Relaxed point defects in VMn4N5 (I4/m)

Each is one defect in a periodic cell, named by the atoms that it adds and removes. Nearby atoms may have rearranged, and its site needn't be the most stable one. Unless it was free, the lattice is the bulk crystal's, which may come from another functional.

One N vacancy (Mn32N39V8, net moment 0.4 μB), relaxed in r2SCAN:
79
Lattice="6.667 -6.667 0 -6.667 -6.667 0 0 6.667 -8.2711" pbc="T T T"
N 0.054 -6.675 -6.243
Mn 2.03 -5.98 -6.19
N -2.613 -5.35 -6.189
Mn -0.706 -4.648 -6.199
N 1.335 -4.083 -6.23
V 3.331 -3.361 -6.203
V -3.318 -3.346 -6.196
N -1.331 -2.653 -6.201
N 5.346 -2.658 -6.199
Mn 0.72 -2.07 -6.216
Mn -5.93 -2.049 -6.2
N 2.642 -1.362 -6.212
N -4.029 -1.324 -6.226
Mn -2.051 -0.727 -6.2
Mn 4.634 -0.748 -6.195
N -0.009 -0.009 -6.193
Mn 2.065 0.708 -6.209
N -2.679 1.299 -6.224
Mn -0.718 2.034 -6.212
N 1.358 2.63 -6.206
V 0.011 -0.015 -4.181
N 0.696 -8.688 -4.131
N -1.983 -7.381 -4.147
V 0.011 -6.682 -4.09
N 2.01 -5.991 -4.129
Mn -2.612 -5.399 -4.134
Mn 4.055 -5.399 -4.137
N -0.693 -4.686 -4.141
Mn -5.369 -4.082 -4.139
Mn 1.298 -4.082 -4.133
N -3.331 -3.347 -4.129
N 3.336 -3.347 -4.142
Mn -1.283 -2.632 -4.135
Mn 5.384 -2.632 -4.136
N 0.696 -2.021 -4.14
Mn -4.054 -1.307 -4.123
Mn 2.613 -1.307 -4.148
N -1.983 -0.714 -4.124
N 2.01 0.676 -4.142
N -0.693 1.981 -4.131
N -1.331 -9.32 -2.07
Mn 0.72 -8.737 -2.055
N 2.642 -8.029 -2.059
Mn -2.051 -7.394 -2.071
N -0.009 -6.676 -2.078
Mn -4.637 -5.98 -2.081
Mn 2.065 -5.959 -2.062
N 4.054 -5.35 -2.082
Mn -0.718 -4.633 -2.059
Mn 5.961 -4.648 -2.072
N 1.358 -4.037 -2.065
V -3.336 -3.361 -2.068
V 3.349 -3.346 -2.075
N -1.321 -2.658 -2.072
Mn 0.737 -2.049 -2.071
Mn -2.033 -0.748 -2.076
N -2.679 -5.368 -2.047
N -5.332 -4.083 -2.041
N 2.638 -1.324 -2.045
N 0.054 -0.008 -2.028
N -0.655 -11.363 0
Mn 1.284 -10.72 0
Mn -1.295 -9.282 0
N 0.679 -8.659 0
Mn -4.03 -7.974 0
Mn 2.618 -7.974 0
N 4.693 -7.381 0
N -2.039 -7.34 0
V -0.016 -6.667 0
V 6.613 -6.71 0
N 2.005 -5.985 0
Mn -2.582 -5.364 0
Mn 4.076 -5.388 0
N -0.636 -4.664 0
Mn 1.337 -4.063 0
N -3.36 -3.418 0
N 3.342 -3.373 0
Mn -1.256 -2.634 0
N 0.747 -1.986 0
